Relaxed structures: Fm-3m Al(111) on I-43d Bi4Si3O12(100)

15 cells of Al(111) on 1 of Bi4Si3O12(100), with [31-4] along [001]; the film is strained by +3.0% and −0.9% in the plane and −0.6% along its normal. The learned potential PET-MAD placed the film on the substrate, for up to three pairs of terminations. DFT then relaxed up to 6 Å on each side of the interface, with the rest of the substrate held and the rest of the film rigid, and the same atoms of each slab alone.

The interface (Al90Bi32O96Si24), relaxed in r2SCAN+rVV10:
242
Lattice="10.2388 0 0 0 10.2388 0 0 0 48" pbc="T T F"
O 5.059 0.026 6.72
O 3.492 2.33 6.68
Si 4.612 1.431 7.381
O 4.052 5.006 7.827
O 1.182 4.825 7.945
Bi 3.845 8.925 7.947
O 5.817 2.278 8.136
Bi 1.823 2.095 8.193
O 9.797 1.547 8.58
Si 2.65 5.071 8.624
O 5.632 8.186 8.587
O 3.74 0.775 8.689
O 8.189 3.725 8.941
Bi 5.773 4.239 8.936
Bi 9.572 5.408 9.318
O 7.503 6.41 9.266
O 2.654 6.431 9.494
Si 9.009 2.445 9.616
O 2.712 3.661 9.579
Si 6.514 7.585 9.793
O 3.141 9.016 10.204
O 1.729 1.225 10.377
O 7.296 8.872 10.483
Bi 5.981 0.85 10.627
O 8.119 1.488 10.609
O 10.002 3.43 10.597
Bi 9.396 9.433 10.687
O 5.53 6.952 10.959
Si 2.539 0.011 11.087
O 5.628 3.016 11.063
O 9.674 7.285 11.122
Bi 3.343 6.974 11.422
Bi 1.866 3.362 11.592
O 1.183 5.471 11.725
O 3.84 4.78 11.854
O 3.794 0.629 11.956
O 1.363 9.545 12.01
Si 5.085 3.884 12.357
Si 0.015 6.396 12.359
O 6.462 0.614 12.738
O 8.897 9.624 12.738
O 6.337 4.734 12.967
O 9.021 5.505 12.967
Bi 8.508 3.389 13.182
Bi 6.85 6.85 13.182
Si 7.679 0 13.633
O 4.505 2.945 13.57
O 0.614 7.294 13.57
O 0.386 3.174 13.695
O 4.734 7.065 13.695
Bi 4.29 0.829 14.083
Bi 0.829 9.409 14.083
O 2.174 1.342 14.298
O 2.945 8.897 14.298
O 8.293 1.218 14.527
O 7.065 9.021 14.527
Si 1.28 2.56 14.912
Si 3.84 7.679 14.912
O 8.293 3.902 15.298
O 7.065 6.337 15.298
O 2.174 3.777 15.527
O 2.945 6.462 15.527
Bi 4.29 4.29 15.742
Bi 0.829 5.949 15.742
O 0.386 1.945 16.13
O 4.734 8.293 16.13
Si 7.679 5.119 16.192
O 4.505 2.174 16.255
O 0.614 8.065 16.255
Bi 8.508 1.73 16.643
Bi 6.85 8.508 16.643
O 6.337 0.386 16.858
O 9.021 9.853 16.858
O 6.462 4.505 17.087
O 8.897 5.734 17.087
Si 5.119 1.28 17.472
Si 0 8.959 17.472
O 3.777 4.505 17.858
O 1.342 5.734 17.858
O 3.902 0.386 18.087
O 1.218 9.853 18.087
Bi 1.73 1.73 18.302
Bi 3.389 8.508 18.302
O 5.734 2.174 18.69
O 9.624 8.065 18.69
O 9.853 1.945 18.814
Si 2.56 5.119 18.752
O 5.505 8.293 18.814
Bi 5.949 4.29 19.203
Bi 9.409 5.949 19.203
O 8.065 3.777 19.418
O 7.294 6.462 19.418
O 1.945 3.902 19.646
O 3.174 6.337 19.646
Si 8.959 2.56 20.032
Si 6.399 7.679 20.032
O 1.945 1.218 20.417
O 3.174 9.021 20.417
O 8.065 1.342 20.646
O 7.294 8.897 20.646
Bi 5.949 0.829 20.861
Bi 9.409 9.409 20.861
O 9.853 3.174 21.249
O 5.505 7.065 21.249
Si 2.56 0 21.312
O 5.734 2.945 21.374
O 9.624 7.294 21.374
Bi 1.73 3.389 21.762
Bi 3.389 6.85 21.762
O 3.902 4.734 21.977
O 1.218 5.505 21.977
O 3.742 0.63 22.241
O 1.333 9.622 22.18
Si 5.11 3.832 22.612
Si 0.015 6.413 22.605
O 6.353 0.431 22.946
O 8.892 9.699 22.961
O 6.36 4.745 23.142
O 9.018 5.511 23.168
Bi 8.561 3.433 23.341
Bi 6.793 6.821 23.317
O 4.549 2.923 23.811
O 0.606 7.292 23.829
Si 7.63 10.208 23.834
O 0.391 3.112 23.91
O 4.761 7.179 23.871
Bi 4.247 0.895 24.299
Bi 0.857 9.371 24.314
O 2.961 8.924 24.477
O 8.049 1.283 24.704
O 2.186 1.387 24.67
O 7.142 8.966 24.769
Si 3.878 7.74 25.134
Si 1.204 2.566 25.228
O 8.444 3.969 25.539
O 6.92 6.247 25.61
O 3.099 6.491 25.77
O 1.99 3.783 25.953
O 0.221 1.819 26.303
Bi 1.198 5.86 26.297
O 4.781 8.468 26.282
Si 7.784 5.136 26.457
O 0.747 8.27 26.512
Bi 8.44 1.857 26.717
Bi 6.783 8.212 26.734
O 8.835 9.868 26.968
O 8.885 6.054 27.253
Si 10.114 9.102 27.526
Bi 4.003 3.435 27.555
O 6.954 4.332 27.595
O 0.846 9.952 28.585
O 9.539 8.12 28.823
Al 9.144 6.266 29.003
Al 7.096 4.277 29.366
Al 1.636 5.799 29.578
Al 0.339 1.019 29.803
Al 2.298 2.952 29.758
Al 9.841 3.671 29.826
Al 4.389 5.121 29.789
Al 3.811 7.823 29.77
Al 5.856 9.786 29.821
Al 3.269 0.293 29.94
Al 5.229 2.238 29.872
Al 6.513 6.992 29.934
Al 1.186 8.526 29.877
Al 7.899 1.575 29.964
Al 8.408 9.088 30.012
Al 0.521 6.873 32.037
Al 1.925 1.432 32.133
Al 3.946 3.465 32.115
Al 1.233 4.188 32.075
Al 8.711 4.859 32.074
Al 5.992 5.47 32.123
Al 3.252 6.217 32.093
Al 5.329 8.246 32.138
Al 10.143 9.625 32.104
Al 7.344 0.064 32.224
Al 4.669 0.767 32.206
Al 9.44 2.132 32.174
Al 6.692 2.828 32.156
Al 8.071 7.533 32.178
Al 2.65 8.973 32.175
Al 8.955 0.536 34.427
Al 6.224 1.218 34.427
Al 3.494 1.901 34.427
Al 0.763 2.583 34.427
Al 8.272 3.266 34.427
Al 5.542 3.949 34.427
Al 2.811 4.631 34.427
Al 0.081 5.314 34.427
Al 7.589 5.996 34.427
Al 4.859 6.679 34.427
Al 2.129 7.362 34.427
Al 9.637 8.044 34.427
Al 6.907 8.727 34.427
Al 4.176 9.409 34.427
Al 1.446 10.092 34.427
Al 3.039 0.308 36.71
Al 0.308 0.991 36.71
Al 7.817 1.673 36.71
Al 5.087 2.356 36.71
Al 2.356 3.039 36.71
Al 9.865 3.721 36.71
Al 7.134 4.404 36.71
Al 4.404 5.086 36.71
Al 1.674 5.769 36.71
Al 9.182 6.452 36.71
Al 6.452 7.134 36.71
Al 3.721 7.817 36.71
Al 0.991 8.499 36.71
Al 8.499 9.182 36.71
Al 5.769 9.864 36.71
Al 7.351 0.095 38.988
Al 4.62 0.778 38.988
Al 1.89 1.46 38.988
Al 9.399 2.143 38.988
Al 6.668 2.825 38.988
Al 3.938 3.508 38.988
Al 1.208 4.191 38.988
Al 8.716 4.873 38.988
Al 5.986 5.556 38.988
Al 3.255 6.238 38.988
Al 0.525 6.921 38.988
Al 8.033 7.604 38.988
Al 5.303 8.286 38.988
Al 2.573 8.969 38.988
Al 10.081 9.651 38.988
Al 8.939 0.558 41.293
Al 6.208 1.241 41.293
Al 3.478 1.923 41.293
Al 0.748 2.606 41.293
Al 8.256 3.288 41.293
Al 5.526 3.971 41.293
Al 2.795 4.654 41.293
Al 0.065 5.336 41.293
Al 7.574 6.019 41.293
Al 4.843 6.701 41.293
Al 2.113 7.384 41.293
Al 9.621 8.067 41.293
Al 6.891 8.749 41.293
Al 4.16 9.432 41.293
Al 1.43 10.114 41.293

The strained slab of Fm-3m Al(111) alone (Al90), relaxed in r2SCAN+rVV10:
90
Lattice="10.2388 0 0 0 10.2388 0 0 0 25.6" pbc="T T F"
Al 3.073 0.257 7.046
Al 0.343 0.94 7.046
Al 7.851 1.622 7.046
Al 5.121 2.305 7.046
Al 2.391 2.987 7.046
Al 9.899 3.67 7.046
Al 7.169 4.352 7.047
Al 4.439 5.035 7.046
Al 1.708 5.718 7.047
Al 9.217 6.4 7.046
Al 6.486 7.083 7.046
Al 3.756 7.766 7.046
Al 1.026 8.448 7.047
Al 8.534 9.13 7.046
Al 5.803 9.813 7.046
Al 7.382 0.042 9.387
Al 4.652 0.725 9.387
Al 1.922 1.407 9.387
Al 9.43 2.09 9.387
Al 6.7 2.773 9.387
Al 3.969 3.455 9.387
Al 1.239 4.138 9.387
Al 8.747 4.82 9.387
Al 6.017 5.503 9.387
Al 3.287 6.185 9.387
Al 0.556 6.868 9.387
Al 8.065 7.551 9.387
Al 5.335 8.233 9.387
Al 2.604 8.916 9.387
Al 10.113 9.598 9.387
Al 8.961 0.514 11.659
Al 6.231 1.197 11.659
Al 3.5 1.879 11.659
Al 0.77 2.562 11.659
Al 8.278 3.245 11.659
Al 5.548 3.927 11.659
Al 2.818 4.61 11.659
Al 0.087 5.292 11.659
Al 7.596 5.975 11.659
Al 4.865 6.657 11.659
Al 2.135 7.34 11.659
Al 9.643 8.023 11.659
Al 6.913 8.705 11.659
Al 4.183 9.388 11.659
Al 1.452 10.07 11.659
Al 3.045 0.287 13.942
Al 0.315 0.969 13.942
Al 7.823 1.652 13.942
Al 5.093 2.334 13.942
Al 2.362 3.017 13.942
Al 9.871 3.7 13.942
Al 7.141 4.382 13.942
Al 4.41 5.065 13.942
Al 1.68 5.747 13.942
Al 9.188 6.43 13.942
Al 6.458 7.113 13.942
Al 3.728 7.795 13.942
Al 0.997 8.478 13.942
Al 8.506 9.16 13.942
Al 5.776 9.843 13.942
Al 7.357 0.074 16.22
Al 4.627 0.756 16.22
Al 1.897 1.439 16.22
Al 9.405 2.121 16.22
Al 6.675 2.804 16.22
Al 3.944 3.486 16.22
Al 1.214 4.169 16.22
Al 8.722 4.852 16.22
Al 5.992 5.534 16.22
Al 3.262 6.217 16.22
Al 0.531 6.899 16.22
Al 8.04 7.582 16.22
Al 5.309 8.265 16.22
Al 2.579 8.947 16.22
Al 10.088 9.63 16.22
Al 8.945 0.537 18.524
Al 6.215 1.219 18.524
Al 3.484 1.902 18.524
Al 0.754 2.584 18.524
Al 8.262 3.267 18.524
Al 5.532 3.95 18.524
Al 2.802 4.632 18.524
Al 0.071 5.315 18.524
Al 7.58 5.997 18.524
Al 4.849 6.68 18.524
Al 2.119 7.363 18.524
Al 9.627 8.045 18.524
Al 6.897 8.728 18.524
Al 4.167 9.41 18.524
Al 1.437 10.093 18.524
